Relaxed surfaces of Zr8BiTe15 (C2/m)

Miller indices refer to the conventional cell with roughly a = 27.8 Å, b = 16.0 Å, c = 6.9 Å, beta = 90.0°. A slab's termination, or an adsorbate's site, needn't be the most stable one. Unless it was free, the lattice is the bulk crystal's, which may come from another functional.

A (001) slab (4 Bi, 60 Te and 32 Zr atoms), relaxed in r2SCAN:
96
Lattice="16.0434 0 0 8.002 13.9053 0 0 0 25.7649" pbc="T T F"
Bi 1.004 0.581 7.524
Te 7.002 4.049 7.636
Te 11.04 4.059 7.638
Te 9.025 7.544 7.638
Te 4.994 0.561 7.656
Te 9.025 0.567 7.654
Te 13.054 0.573 7.655
Te 2.977 4.049 7.656
Te 15.061 4.075 7.651
Te 4.993 7.539 7.654
Te 13.047 7.545 7.663
Te 17.045 7.541 7.685
Te 7.007 11.029 7.655
Te 11.044 11.021 7.651
Te 15.037 11.012 7.685
Te 19.05 11.016 7.684
Zr 2.985 1.726 9.441
Zr 7.002 1.737 9.411
Zr 11.03 1.743 9.407
Zr 15.044 1.77 9.404
Zr 4.998 5.202 9.411
Zr 9.018 5.215 9.384
Zr 13.034 5.215 9.42
Zr 17.05 5.219 9.448
Zr 7.012 8.691 9.407
Zr 11.021 8.696 9.42
Zr 19.058 8.703 9.446
Zr 9.038 12.156 9.404
Zr 13.028 12.175 9.448
Zr 17.049 12.177 9.446
Zr 21.071 12.185 9.433
Zr 15.039 8.697 9.453
Te 5.016 2.9 11.181
Te 9.024 2.907 11.159
Te 13.035 2.893 11.182
Te 17.041 2.885 11.215
Te 7.02 6.372 11.159
Te 11.012 6.368 11.17
Te 15.029 6.37 11.198
Te 19.064 6.369 11.197
Te 13.018 9.849 11.198
Te 9.009 9.855 11.182
Te 17.049 9.859 11.208
Te 21.083 9.861 11.196
Te 11 13.331 11.215
Te 15.029 13.346 11.197
Te 19.062 13.355 11.196
Bi 23.114 13.367 11.353
Bi 0.907 0.524 14.412
Te 4.959 0.536 14.569
Te 8.992 0.545 14.567
Te 13.021 0.56 14.55
Te 2.938 4.03 14.569
Te 6.972 4.032 14.557
Te 11.003 4.042 14.567
Te 15.012 4.036 14.583
Te 4.957 7.522 14.567
Te 8.991 7.521 14.567
Te 13.009 7.523 14.595
Te 17 7.519 14.606
Te 6.98 11.006 14.55
Te 10.985 10.998 14.583
Te 14.996 10.984 14.606
Te 19.005 10.991 14.583
Zr 2.95 1.706 16.332
Zr 6.972 1.714 16.319
Zr 10.993 1.716 16.317
Zr 4.963 5.188 16.319
Zr 8.982 5.194 16.312
Zr 12.999 5.196 16.345
Zr 6.971 8.672 16.317
Zr 10.987 8.676 16.345
Zr 21.035 12.165 16.324
Zr 14.983 1.735 16.361
Zr 17.009 5.2 16.358
Zr 15.003 8.676 16.38
Zr 19.022 8.689 16.354
Zr 8.977 12.121 16.361
Zr 12.991 12.148 16.358
Zr 17.019 12.154 16.354
Te 4.971 2.875 18.081
Te 8.983 2.879 18.08
Te 12.977 2.87 18.114
Te 17.013 2.863 18.11
Te 10.974 6.346 18.102
Te 14.996 6.347 18.127
Te 6.976 6.35 18.08
Te 19.028 6.352 18.111
Te 8.96 9.816 18.114
Te 12.981 9.832 18.127
Te 17.019 9.842 18.128
Te 21.044 9.842 18.109
Te 10.967 13.318 18.11
Te 14.996 13.324 18.111
Te 19.027 13.331 18.109
Bi 23.017 13.311 18.241

A (001) slab with H added as an adsorbate (4 Bi, 1 H, 60 Te and 32 Zr atoms), relaxed in r2SCAN with the first 48 atoms held:
97
Lattice="16.0434 0 0 8.002 13.9053 0 0 0 25.7649" pbc="T T F"
Bi 1.004 0.581 6.274
Te 4.994 0.561 6.406
Te 9.025 0.567 6.404
Te 13.054 0.573 6.405
Te 2.977 4.049 6.406
Te 7.002 4.049 6.386
Te 11.04 4.059 6.388
Te 15.061 4.075 6.401
Te 4.993 7.539 6.404
Te 9.025 7.544 6.388
Te 13.047 7.545 6.413
Te 17.045 7.541 6.435
Te 7.007 11.029 6.405
Te 11.044 11.021 6.401
Te 15.037 11.012 6.435
Te 19.05 11.016 6.434
Zr 9.018 5.215 8.134
Zr 2.985 1.726 8.191
Zr 7.002 1.737 8.161
Zr 11.03 1.743 8.157
Zr 15.044 1.77 8.154
Zr 4.998 5.202 8.161
Zr 13.034 5.215 8.17
Zr 17.05 5.219 8.198
Zr 7.012 8.691 8.157
Zr 11.021 8.696 8.17
Zr 15.039 8.697 8.203
Zr 19.058 8.703 8.196
Zr 9.038 12.156 8.154
Zr 13.028 12.175 8.198
Zr 17.049 12.177 8.196
Zr 21.071 12.185 8.183
Te 5.016 2.9 9.931
Te 9.024 2.907 9.909
Te 13.035 2.893 9.932
Te 7.02 6.372 9.909
Te 11.012 6.368 9.92
Te 15.029 6.37 9.948
Te 19.064 6.369 9.947
Te 13.018 9.849 9.948
Te 9.009 9.855 9.932
Te 21.083 9.861 9.946
Te 15.029 13.346 9.947
Te 19.062 13.355 9.946
Te 17.041 2.885 9.965
Te 17.049 9.859 9.958
Te 11 13.331 9.965
Bi 23.114 13.367 10.103
Bi 0.966 0.559 13.164
Te 9.007 0.563 13.347
Te 13.042 0.577 13.317
Te 6.997 4.046 13.344
Te 11.024 4.054 13.349
Te 4.98 7.526 13.347
Te 9.013 7.533 13.349
Te 7.005 11.016 13.317
Te 18.976 10.974 13.313
Te 4.984 0.556 13.357
Te 2.968 4.043 13.357
Te 15.037 4.049 13.37
Te 13.014 7.526 13.381
Te 17.01 7.52 13.381
Te 11.009 11.014 13.37
Te 15.002 10.993 13.381
Zr 20.973 12.129 14.996
Zr 2.987 1.727 15.121
Zr 6.999 1.731 15.106
Zr 11.023 1.734 15.091
Zr 15.023 1.718 15.114
Zr 4.991 5.204 15.106
Zr 9.006 5.208 15.1
Zr 13.023 5.2 15.133
Zr 17.027 5.198 15.148
Zr 7 8.689 15.091
Zr 11.003 8.694 15.133
Zr 19.027 8.674 15.119
Zr 8.982 12.164 15.114
Zr 12.998 12.165 15.148
Zr 17.008 12.164 15.119
Zr 15.02 8.686 15.155
H 0.094 0.054 15.754
Te 4.998 2.89 16.875
Te 9.015 2.889 16.864
Te 13.014 2.853 16.891
Te 17.031 2.882 16.901
Te 7 6.372 16.864
Te 10.997 6.36 16.889
Te 15.014 6.355 16.91
Te 19.052 6.375 16.893
Te 12.997 9.843 16.91
Te 17.031 9.849 16.896
Te 8.963 9.857 16.891
Te 21.05 9.883 16.862
Te 10.993 13.324 16.901
Te 15.028 13.333 16.893
Te 19.065 13.315 16.862
Bi 22.902 13.244 17.142

A (001) slab with H added as an adsorbate (4 Bi, 1 H, 60 Te and 32 Zr atoms), relaxed in r2SCAN with the first 48 atoms held:
97
Lattice="16.0434 0 0 8.002 13.9053 0 0 0 25.7649" pbc="T T F"
Bi 1.004 0.581 6.274
Te 4.994 0.561 6.406
Te 9.025 0.567 6.404
Te 13.054 0.573 6.405
Te 2.977 4.049 6.406
Te 7.002 4.049 6.386
Te 11.04 4.059 6.388
Te 15.061 4.075 6.401
Te 4.993 7.539 6.404
Te 9.025 7.544 6.388
Te 13.047 7.545 6.413
Te 17.045 7.541 6.435
Te 7.007 11.029 6.405
Te 11.044 11.021 6.401
Te 15.037 11.012 6.435
Te 19.05 11.016 6.434
Zr 9.018 5.215 8.134
Zr 2.985 1.726 8.191
Zr 7.002 1.737 8.161
Zr 11.03 1.743 8.157
Zr 15.044 1.77 8.154
Zr 4.998 5.202 8.161
Zr 13.034 5.215 8.17
Zr 17.05 5.219 8.198
Zr 7.012 8.691 8.157
Zr 11.021 8.696 8.17
Zr 15.039 8.697 8.203
Zr 19.058 8.703 8.196
Zr 9.038 12.156 8.154
Zr 13.028 12.175 8.198
Zr 17.049 12.177 8.196
Zr 21.071 12.185 8.183
Te 5.016 2.9 9.931
Te 9.024 2.907 9.909
Te 13.035 2.893 9.932
Te 7.02 6.372 9.909
Te 11.012 6.368 9.92
Te 15.029 6.37 9.948
Te 19.064 6.369 9.947
Te 13.018 9.849 9.948
Te 9.009 9.855 9.932
Te 21.083 9.861 9.946
Te 15.029 13.346 9.947
Te 19.062 13.355 9.946
Te 17.041 2.885 9.965
Te 17.049 9.859 9.958
Te 11 13.331 9.965
Bi 23.114 13.367 10.103
Bi 0.586 0.339 12.797
Te 12.92 0.527 13.305
Te 6.902 10.935 13.305
Te 4.849 0.539 13.393
Te 8.923 0.523 13.359
Te 2.886 3.934 13.393
Te 6.923 4.003 13.361
Te 10.956 4.01 13.361
Te 14.974 3.998 13.359
Te 4.904 7.473 13.359
Te 8.94 7.496 13.361
Te 12.939 7.482 13.387
Te 16.942 7.474 13.389
Te 10.933 10.984 13.359
Te 14.928 10.956 13.389
Te 18.935 10.95 13.353
H 1.021 0.59 14.95
Zr 15.067 1.613 15.057
Zr 6.949 1.674 15.121
Zr 11.001 1.688 15.114
Zr 12.953 5.142 15.134
Zr 16.942 5.148 15.15
Zr 4.917 5.188 15.121
Zr 8.922 5.159 15.115
Zr 18.968 8.645 15.128
Zr 6.95 8.693 15.114
Zr 10.918 8.662 15.134
Zr 12.912 12.117 15.15
Zr 16.954 12.128 15.128
Zr 20.971 12.127 15.071
Zr 8.913 12.254 15.057
Zr 2.931 1.695 15.227
Zr 14.947 8.644 15.153
Te 4.905 2.837 16.918
Te 8.932 2.845 16.872
Te 13.006 2.772 16.861
Te 16.929 2.864 16.943
Te 6.921 6.323 16.872
Te 10.936 6.324 16.884
Te 14.939 6.314 16.91
Te 18.973 6.331 16.898
Te 12.924 9.799 16.91
Te 16.958 9.807 16.899
Te 20.984 9.829 16.882
Te 8.89 9.891 16.861
Te 10.927 13.244 16.943
Te 14.95 13.287 16.898
Te 18.985 13.285 16.882
Bi 22.922 13.255 17.048

A (001) slab with H added as an adsorbate (4 Bi, 1 H, 60 Te and 32 Zr atoms), relaxed in r2SCAN with the first 48 atoms held:
97
Lattice="16.0434 0 0 8.002 13.9053 0 0 0 25.7649" pbc="T T F"
Bi 1.004 0.581 6.274
Te 4.994 0.561 6.406
Te 9.025 0.567 6.404
Te 13.054 0.573 6.405
Te 2.977 4.049 6.406
Te 7.002 4.049 6.386
Te 11.04 4.059 6.388
Te 15.061 4.075 6.401
Te 4.993 7.539 6.404
Te 9.025 7.544 6.388
Te 13.047 7.545 6.413
Te 17.045 7.541 6.435
Te 7.007 11.029 6.405
Te 11.044 11.021 6.401
Te 15.037 11.012 6.435
Te 19.05 11.016 6.434
Zr 9.018 5.215 8.134
Zr 2.985 1.726 8.191
Zr 7.002 1.737 8.161
Zr 11.03 1.743 8.157
Zr 15.044 1.77 8.154
Zr 4.998 5.202 8.161
Zr 13.034 5.215 8.17
Zr 17.05 5.219 8.198
Zr 7.012 8.691 8.157
Zr 11.021 8.696 8.17
Zr 15.039 8.697 8.203
Zr 19.058 8.703 8.196
Zr 9.038 12.156 8.154
Zr 13.028 12.175 8.198
Zr 17.049 12.177 8.196
Zr 21.071 12.185 8.183
Te 5.016 2.9 9.931
Te 9.024 2.907 9.909
Te 13.035 2.893 9.932
Te 7.02 6.372 9.909
Te 11.012 6.368 9.92
Te 15.029 6.37 9.948
Te 19.064 6.369 9.947
Te 13.018 9.849 9.948
Te 9.009 9.855 9.932
Te 21.083 9.861 9.946
Te 15.029 13.346 9.947
Te 19.062 13.355 9.946
Te 17.041 2.885 9.965
Te 17.049 9.859 9.958
Te 11 13.331 9.965
Bi 23.114 13.367 10.103
Bi 0.948 0.548 13.131
Te 4.974 0.531 13.322
Te 2.941 4.046 13.322
Te 6.96 4.025 13.331
Te 10.986 4.03 13.345
Te 14.991 4.075 13.309
Te 8.973 7.512 13.345
Te 11.009 10.961 13.309
Te 9.002 0.548 13.356
Te 13.016 0.51 13.377
Te 4.966 7.529 13.356
Te 13.001 7.519 13.355
Te 17.005 7.527 13.362
Te 6.934 11.027 13.377
Te 15.005 10.985 13.362
Te 19.04 11.011 13.426
Zr 2.903 1.679 15.05
Zr 14.998 1.796 15.027
Zr 9.037 12.103 15.027
Zr 6.946 1.718 15.093
Zr 10.972 1.714 15.122
Zr 4.954 5.164 15.093
Zr 8.981 5.194 15.089
Zr 12.99 5.187 15.11
Zr 17.024 5.228 15.097
Zr 6.958 8.654 15.122
Zr 10.975 8.672 15.11
Zr 14.986 8.666 15.136
Zr 19.02 8.699 15.141
Zr 13.022 12.147 15.097
Zr 17.026 12.146 15.141
Zr 21.102 12.203 15.234
Te 4.945 2.859 16.842
Te 16.993 2.849 16.859
Te 8.968 2.877 16.865
Te 13.018 2.872 16.872
Te 6.967 6.338 16.865
Te 10.966 6.342 16.875
Te 14.995 6.349 16.879
Te 18.996 6.317 16.885
Te 12.982 9.83 16.879
Te 17.005 9.834 16.904
Te 21.021 9.772 16.921
Te 8.982 9.85 16.872
Te 10.945 13.308 16.859
Te 14.95 13.314 16.885
Te 18.954 13.345 16.921
H 21.674 12.534 17.121
Bi 23.318 13.485 17.206

A (001) slab with H added as an adsorbate (4 Bi, 1 H, 60 Te and 32 Zr atoms), relaxed in r2SCAN with the first 48 atoms held:
97
Lattice="16.0434 0 0 8.002 13.9053 0 0 0 25.7649" pbc="T T F"
Bi 1.004 0.581 6.274
Te 4.994 0.561 6.406
Te 9.025 0.567 6.404
Te 13.054 0.573 6.405
Te 2.977 4.049 6.406
Te 7.002 4.049 6.386
Te 11.04 4.059 6.388
Te 15.061 4.075 6.401
Te 4.993 7.539 6.404
Te 9.025 7.544 6.388
Te 13.047 7.545 6.413
Te 17.045 7.541 6.435
Te 7.007 11.029 6.405
Te 11.044 11.021 6.401
Te 15.037 11.012 6.435
Te 19.05 11.016 6.434
Zr 9.018 5.215 8.134
Zr 2.985 1.726 8.191
Zr 7.002 1.737 8.161
Zr 11.03 1.743 8.157
Zr 15.044 1.77 8.154
Zr 4.998 5.202 8.161
Zr 13.034 5.215 8.17
Zr 17.05 5.219 8.198
Zr 7.012 8.691 8.157
Zr 11.021 8.696 8.17
Zr 15.039 8.697 8.203
Zr 19.058 8.703 8.196
Zr 9.038 12.156 8.154
Zr 13.028 12.175 8.198
Zr 17.049 12.177 8.196
Zr 21.071 12.185 8.183
Te 5.016 2.9 9.931
Te 9.024 2.907 9.909
Te 13.035 2.893 9.932
Te 7.02 6.372 9.909
Te 11.012 6.368 9.92
Te 15.029 6.37 9.948
Te 19.064 6.369 9.947
Te 13.018 9.849 9.948
Te 9.009 9.855 9.932
Te 21.083 9.861 9.946
Te 15.029 13.346 9.947
Te 19.062 13.355 9.946
Te 17.041 2.885 9.965
Te 17.049 9.859 9.958
Te 11 13.331 9.965
Bi 23.114 13.367 10.103
Bi 0.922 0.533 13.198
Te 4.98 0.545 13.344
Te 8.998 0.551 13.349
Te 2.956 4.045 13.344
Te 6.985 4.04 13.334
Te 11.012 4.049 13.347
Te 15.021 4.114 13.336
Te 4.966 7.524 13.349
Te 9.001 7.525 13.347
Te 11.058 10.968 13.336
Te 18.941 10.953 13.336
Te 13.041 0.548 13.351
Te 13.013 7.525 13.377
Te 17.002 7.524 13.382
Te 6.979 11.029 13.351
Te 15.002 10.983 13.382
Zr 20.92 12.098 15.032
Zr 2.968 1.716 15.091
Zr 6.982 1.728 15.098
Zr 11 1.731 15.094
Zr 15.025 1.827 15.057
Zr 4.98 5.189 15.098
Zr 8.988 5.198 15.096
Zr 13 5.209 15.137
Zr 17.025 5.211 15.141
Zr 6.987 8.671 15.094
Zr 10.999 8.67 15.137
Zr 19.013 8.661 15.141
Zr 9.078 12.111 15.057
Zr 13.008 12.157 15.141
Zr 16.99 12.16 15.141
Zr 15.006 8.678 15.165
Bi 23.027 13.316 16.83
Te 4.977 2.878 16.863
Te 8.995 2.884 16.865
Te 13.007 2.864 16.878
Te 17.026 2.872 16.883
Te 10.98 6.349 16.895
Te 19.042 6.349 16.902
Te 6.986 6.358 16.865
Te 15.007 6.352 16.912
Te 8.971 9.845 16.878
Te 12.991 9.838 16.912
Te 17.017 9.841 16.911
Te 21.039 9.847 16.874
Te 10.981 13.324 16.883
Te 15 13.337 16.902
Te 19.029 13.324 16.874
H 22.919 13.254 18.591

A (001) slab with N added as an adsorbate (4 Bi, 1 N, 60 Te and 32 Zr atoms), relaxed in r2SCAN with the first 48 atoms held:
97
Lattice="16.0434 0 0 8.002 13.9053 0 0 0 25.7649" pbc="T T F"
Bi 1.004 0.581 6.274
Te 4.994 0.561 6.406
Te 9.025 0.567 6.404
Te 13.054 0.573 6.405
Te 2.977 4.049 6.406
Te 7.002 4.049 6.386
Te 11.04 4.059 6.388
Te 15.061 4.075 6.401
Te 4.993 7.539 6.404
Te 9.025 7.544 6.388
Te 13.047 7.545 6.413
Te 17.045 7.541 6.435
Te 7.007 11.029 6.405
Te 11.044 11.021 6.401
Te 15.037 11.012 6.435
Te 19.05 11.016 6.434
Zr 9.018 5.215 8.134
Zr 2.985 1.726 8.191
Zr 7.002 1.737 8.161
Zr 11.03 1.743 8.157
Zr 15.044 1.77 8.154
Zr 4.998 5.202 8.161
Zr 13.034 5.215 8.17
Zr 17.05 5.219 8.198
Zr 7.012 8.691 8.157
Zr 11.021 8.696 8.17
Zr 15.039 8.697 8.203
Zr 19.058 8.703 8.196
Zr 9.038 12.156 8.154
Zr 13.028 12.175 8.198
Zr 17.049 12.177 8.196
Zr 21.071 12.185 8.183
Te 5.016 2.9 9.931
Te 9.024 2.907 9.909
Te 13.035 2.893 9.932
Te 7.02 6.372 9.909
Te 11.012 6.368 9.92
Te 15.029 6.37 9.948
Te 19.064 6.369 9.947
Te 13.018 9.849 9.948
Te 9.009 9.855 9.932
Te 21.083 9.861 9.946
Te 15.029 13.346 9.947
Te 19.062 13.355 9.946
Te 17.041 2.885 9.965
Te 17.049 9.859 9.958
Te 11 13.331 9.965
Bi 23.114 13.367 10.103
Te 8.919 7.475 12.848
Bi 0.872 0.499 13.146
Te 12.962 0.529 13.325
Te 2.911 4.025 13.337
Te 14.978 4.04 13.347
Te 6.953 10.968 13.345
Te 4.963 0.495 13.363
Te 8.964 0.517 13.375
Te 6.96 4.031 13.369
Te 10.965 4.049 13.388
Te 4.935 7.519 13.381
Te 12.965 7.52 13.426
Te 16.961 7.537 13.421
Te 10.977 10.952 13.389
Te 14.971 10.96 13.435
Te 18.953 10.962 13.39
N 8.985 7.527 14.983
Zr 2.953 1.697 15.07
Zr 6.973 1.732 15.127
Zr 10.934 1.729 15.123
Zr 14.938 1.736 15.069
Zr 4.949 5.182 15.1
Zr 16.985 5.203 15.123
Zr 8.953 5.412 15.084
Zr 7.133 8.549 15.083
Zr 10.798 8.565 15.131
Zr 8.962 12.096 15.102
Zr 20.998 12.118 15.092
Zr 12.952 5.19 15.15
Zr 14.953 8.664 15.238
Zr 19.031 8.666 15.186
Zr 12.968 12.118 15.189
Zr 16.988 12.137 15.195
Te 16.975 2.814 16.834
Te 8.957 2.939 16.849
Te 4.918 2.842 16.856
Te 12.986 2.801 16.894
Te 14.992 6.307 16.928
Te 18.98 6.319 16.906
Te 12.874 9.785 16.921
Te 21.089 9.81 16.875
Te 10.91 13.332 16.874
Te 14.96 13.32 16.924
Te 19.028 13.32 16.904
Te 6.837 6.274 16.961
Te 11.057 6.256 17.006
Te 16.996 9.823 16.95
Te 8.9 9.97 16.995
Bi 22.983 13.318 17.02

A (001) slab with N added as an adsorbate (4 Bi, 1 N, 60 Te and 32 Zr atoms), relaxed in r2SCAN with the first 48 atoms held:
97
Lattice="16.0434 0 0 8.002 13.9053 0 0 0 25.7649" pbc="T T F"
Bi 1.004 0.581 6.274
Te 4.994 0.561 6.406
Te 9.025 0.567 6.404
Te 13.054 0.573 6.405
Te 2.977 4.049 6.406
Te 7.002 4.049 6.386
Te 11.04 4.059 6.388
Te 15.061 4.075 6.401
Te 4.993 7.539 6.404
Te 9.025 7.544 6.388
Te 13.047 7.545 6.413
Te 17.045 7.541 6.435
Te 7.007 11.029 6.405
Te 11.044 11.021 6.401
Te 15.037 11.012 6.435
Te 19.05 11.016 6.434
Zr 9.018 5.215 8.134
Zr 2.985 1.726 8.191
Zr 7.002 1.737 8.161
Zr 11.03 1.743 8.157
Zr 15.044 1.77 8.154
Zr 4.998 5.202 8.161
Zr 13.034 5.215 8.17
Zr 17.05 5.219 8.198
Zr 7.012 8.691 8.157
Zr 11.021 8.696 8.17
Zr 15.039 8.697 8.203
Zr 19.058 8.703 8.196
Zr 9.038 12.156 8.154
Zr 13.028 12.175 8.198
Zr 17.049 12.177 8.196
Zr 21.071 12.185 8.183
Te 5.016 2.9 9.931
Te 9.024 2.907 9.909
Te 13.035 2.893 9.932
Te 7.02 6.372 9.909
Te 11.012 6.368 9.92
Te 15.029 6.37 9.948
Te 19.064 6.369 9.947
Te 13.018 9.849 9.948
Te 9.009 9.855 9.932
Te 21.083 9.861 9.946
Te 15.029 13.346 9.947
Te 19.062 13.355 9.946
Te 17.041 2.885 9.965
Te 17.049 9.859 9.958
Te 11 13.331 9.965
Bi 23.114 13.367 10.103
Te 8.979 0.571 13.325
Te 12.951 0.62 13.308
Te 4.981 0.688 13.325
Te 15.061 4.193 13.279
Te 11.139 10.885 13.315
Te 15.148 10.929 13.282
Te 18.97 10.877 13.268
Te 6.992 4.079 13.388
Te 10.994 4.125 13.353
Te 13.057 7.526 13.358
Te 17.075 7.484 13.419
Te 8.974 7.587 13.438
Te 5.025 7.512 13.47
Te 2.982 3.84 13.575
Bi 0.92 0.363 13.702
Te 7.218 11.237 13.881
Zr 14.862 2.067 15.02
Zr 20.705 12.13 14.981
Zr 13.094 12.252 14.958
Zr 7.047 1.757 15.107
Zr 10.995 1.76 15.053
Zr 12.975 5.298 15.14
Zr 16.937 12.165 15.099
Zr 4.944 5.132 15.196
Zr 8.991 5.193 15.153
Zr 17.064 5.191 15.214
Zr 11.111 8.62 15.186
Zr 19.059 8.636 15.224
Zr 15.083 8.673 15.162
Zr 7.027 8.596 15.277
Zr 3.126 1.393 15.563
Zr 9.834 11.993 15.608
N 11.594 13.215 16.022
Bi 23.319 13.213 16.224
Te 9.014 2.895 16.899
Te 12.946 2.901 16.907
Te 16.886 2.852 16.933
Te 15.02 6.393 16.926
Te 13.047 9.944 16.857
Te 17.022 9.869 16.92
Te 21.017 9.961 16.913
Te 15.048 13.321 16.876
Te 19.02 13.358 16.869
Te 5.112 2.882 17.031
Te 7.008 6.33 16.992
Te 11.036 6.313 16.957
Te 19.049 6.337 16.997
Te 9.103 9.663 17.083
Te 10.758 13.54 17.903

A (001) slab with N added as an adsorbate (4 Bi, 1 N, 60 Te and 32 Zr atoms), relaxed in r2SCAN with the first 48 atoms held:
97
Lattice="16.0434 0 0 8.002 13.9053 0 0 0 25.7649" pbc="T T F"
Bi 1.004 0.581 6.274
Te 4.994 0.561 6.406
Te 9.025 0.567 6.404
Te 13.054 0.573 6.405
Te 2.977 4.049 6.406
Te 7.002 4.049 6.386
Te 11.04 4.059 6.388
Te 15.061 4.075 6.401
Te 4.993 7.539 6.404
Te 9.025 7.544 6.388
Te 13.047 7.545 6.413
Te 17.045 7.541 6.435
Te 7.007 11.029 6.405
Te 11.044 11.021 6.401
Te 15.037 11.012 6.435
Te 19.05 11.016 6.434
Zr 9.018 5.215 8.134
Zr 2.985 1.726 8.191
Zr 7.002 1.737 8.161
Zr 11.03 1.743 8.157
Zr 15.044 1.77 8.154
Zr 4.998 5.202 8.161
Zr 13.034 5.215 8.17
Zr 17.05 5.219 8.198
Zr 7.012 8.691 8.157
Zr 11.021 8.696 8.17
Zr 15.039 8.697 8.203
Zr 19.058 8.703 8.196
Zr 9.038 12.156 8.154
Zr 13.028 12.175 8.198
Zr 17.049 12.177 8.196
Zr 21.071 12.185 8.183
Te 5.016 2.9 9.931
Te 9.024 2.907 9.909
Te 13.035 2.893 9.932
Te 7.02 6.372 9.909
Te 11.012 6.368 9.92
Te 15.029 6.37 9.948
Te 19.064 6.369 9.947
Te 13.018 9.849 9.948
Te 9.009 9.855 9.932
Te 21.083 9.861 9.946
Te 15.029 13.346 9.947
Te 19.062 13.355 9.946
Te 17.041 2.885 9.965
Te 17.049 9.859 9.958
Te 11 13.331 9.965
Bi 23.114 13.367 10.103
Te 6.963 10.893 12.993
Bi 0.855 0.484 13.142
Te 4.923 0.546 13.334
Te 12.998 0.533 13.316
Te 8.959 0.554 13.332
Te 14.986 4.025 13.331
Te 12.981 7.493 13.328
Te 10.964 10.981 13.333
Te 18.974 10.966 13.349
Te 2.946 4.037 13.365
Te 6.933 4.078 13.371
Te 10.93 4.055 13.355
Te 16.982 7.488 13.352
Te 14.973 11.006 13.355
Te 5.015 7.617 13.465
Te 8.869 7.615 13.456
Zr 2.943 1.708 15.102
Zr 6.954 1.724 15.1
Zr 10.953 1.703 15.089
Zr 14.944 1.758 15.072
Zr 12.946 5.197 15.083
Zr 16.995 5.214 15.112
Zr 8.923 5.27 15.134
Zr 10.96 8.683 15.091
Zr 14.974 8.664 15.089
Zr 18.992 8.707 15.133
Zr 8.825 12.061 15.11
Zr 12.947 12.131 15.116
Zr 17.022 12.14 15.123
Zr 21.153 12.121 15.08
Zr 4.972 5.281 15.16
Zr 6.938 9.156 15.314
N 6.944 11.553 15.718
Te 10.881 13.309 16.834
Te 19.036 13.327 16.848
Te 12.97 2.848 16.868
Te 16.949 2.811 16.858
Te 4.929 2.87 16.852
Te 8.954 2.886 16.856
Te 10.988 6.321 16.88
Te 14.958 6.35 16.861
Te 18.947 6.315 16.905
Te 6.952 6.47 16.884
Te 13.001 9.831 16.87
Te 16.93 9.847 16.883
Te 14.956 13.324 16.859
Te 9.193 9.742 17.033
Te 20.767 9.769 17.051
Bi 22.993 13.313 17.254

A (001) slab with N added as an adsorbate (4 Bi, 1 N, 60 Te and 32 Zr atoms), relaxed in r2SCAN with the first 48 atoms held:
97
Lattice="16.0434 0 0 8.002 13.9053 0 0 0 25.7649" pbc="T T F"
Bi 1.004 0.581 6.274
Te 4.994 0.561 6.406
Te 9.025 0.567 6.404
Te 13.054 0.573 6.405
Te 2.977 4.049 6.406
Te 7.002 4.049 6.386
Te 11.04 4.059 6.388
Te 15.061 4.075 6.401
Te 4.993 7.539 6.404
Te 9.025 7.544 6.388
Te 13.047 7.545 6.413
Te 17.045 7.541 6.435
Te 7.007 11.029 6.405
Te 11.044 11.021 6.401
Te 15.037 11.012 6.435
Te 19.05 11.016 6.434
Zr 9.018 5.215 8.134
Zr 2.985 1.726 8.191
Zr 7.002 1.737 8.161
Zr 11.03 1.743 8.157
Zr 15.044 1.77 8.154
Zr 4.998 5.202 8.161
Zr 13.034 5.215 8.17
Zr 17.05 5.219 8.198
Zr 7.012 8.691 8.157
Zr 11.021 8.696 8.17
Zr 15.039 8.697 8.203
Zr 19.058 8.703 8.196
Zr 9.038 12.156 8.154
Zr 13.028 12.175 8.198
Zr 17.049 12.177 8.196
Zr 21.071 12.185 8.183
Te 5.016 2.9 9.931
Te 9.024 2.907 9.909
Te 13.035 2.893 9.932
Te 7.02 6.372 9.909
Te 11.012 6.368 9.92
Te 15.029 6.37 9.948
Te 19.064 6.369 9.947
Te 13.018 9.849 9.948
Te 9.009 9.855 9.932
Te 21.083 9.861 9.946
Te 15.029 13.346 9.947
Te 19.062 13.355 9.946
Te 17.041 2.885 9.965
Te 17.049 9.859 9.958
Te 11 13.331 9.965
Bi 23.114 13.367 10.103
Bi 1.047 0.605 12.211
Te 8.946 0.564 13.399
Te 13.061 0.558 13.396
Te 15.023 3.922 13.435
Te 6.921 4.002 13.387
Te 10.98 4.011 13.384
Te 4.95 7.472 13.399
Te 8.954 7.516 13.384
Te 12.942 7.484 13.425
Te 16.964 7.464 13.412
Te 6.998 11.042 13.396
Te 14.931 10.98 13.412
Te 18.983 10.978 13.38
Te 10.893 11.064 13.435
Te 4.803 0.547 13.46
Te 2.87 3.89 13.46
N 0.927 0.536 14.57
Zr 8.951 5.176 15.131
Zr 18.992 8.66 15.13
Zr 16.978 12.142 15.13
Zr 21.012 12.151 15.135
Zr 15.2 1.537 15.2
Zr 6.907 1.704 15.173
Zr 10.999 1.695 15.153
Zr 4.922 5.137 15.173
Zr 12.983 5.119 15.171
Zr 16.968 5.161 15.199
Zr 14.95 8.646 15.155
Zr 6.955 8.688 15.153
Zr 10.912 8.699 15.171
Zr 12.937 12.132 15.199
Zr 8.913 12.408 15.2
Zr 2.695 1.558 15.288
Te 4.9 2.834 16.935
Te 13.013 2.797 16.924
Te 8.955 2.858 16.89
Te 6.944 6.336 16.89
Te 10.949 6.332 16.892
Te 14.948 6.337 16.932
Te 18.993 6.348 16.922
Te 12.948 9.795 16.932
Te 16.981 9.82 16.897
Te 20.993 9.813 16.914
Te 8.915 9.883 16.924
Te 14.975 13.296 16.922
Te 18.976 13.301 16.914
Te 16.948 2.931 17.093
Te 10.993 13.228 17.093
Bi 22.86 13.22 17.211
